Crystal record: Al3GaS2Se4 (P1)

Al3GaS2Se4 was modelled from Ga2SSe2 (Imm2; itself a constructed crystal) by replacing 75% of the Ga by Al in an ordered pattern.

The geometry is from r2SCAN (VASP, 450 eV cutoff). Single-point runs followed with the hybrid HSE06 (VASP). Values from PBEsol (GPAW) follow a separate relaxation.

Computing times, on virtual CPUs of a shared Intel Xeon server
Method | k-points | One run
r2SCAN (VASP) | 5×5×4 | not given
PBEsol (GPAW) | 5×5×4 | 2 min on 2 CPUs
HSE06 (VASP) | 3×3×3 | not given
One run is the wall time to compute the 10-atom cell from scratch, at fixed geometry with those k-points, plus any analysis of its bands, orbitals and charges, which differs between methods.

The formation energy's elemental references include the S8 molecule.

The crystal is triclinic (P1). Its primitive cell in extended XYZ format, in Å:
10
Lattice="1.9167 5.6998 2.7842 -1.9131 5.6992 -2.7855 -3.8272 -0.0018 5.568" pbc="T T T"
S -1.91 5.679 7.074
S -1.909 5.705 1.532
Al -1.915 3.921 2.79
Al 0.003 9.614 0.009
Al -1.909 7.485 2.797
Ga 0 1.78 0.005
Se -1.925 1.854 1.525
Se -3.813 7.55 4.305
Se -3.828 3.861 4.292
Se -1.913 9.537 1.504

Al has 1 S at 2.18 to 2.19 and 3 Se at 2.42 to 2.43 Å; Ga has 1 S at 2.21 and 3 Se at 2.45 Å.

At 0 K, PBEsol finds no imaginary vibration at the zone centre.

Property | r2SCAN | HSE06 | PBEsol
Band gap (eV) | 2.46 | 3.04 | 1.78
Formation energy (eV/atom) | −0.996 | n/a | −0.805
Volume per atom (Å³) | 24.30 | n/a | 23.64
Bulk modulus (GPa) | 33 | n/a | 32
Harmonic-mean electron mass (m_e) | 0.279 | n/a | 0.213
Harmonic-mean hole mass (m_e) | 1.22 | n/a | 1.12

In r2SCAN the gap is indirect; the valence edge is mainly S p.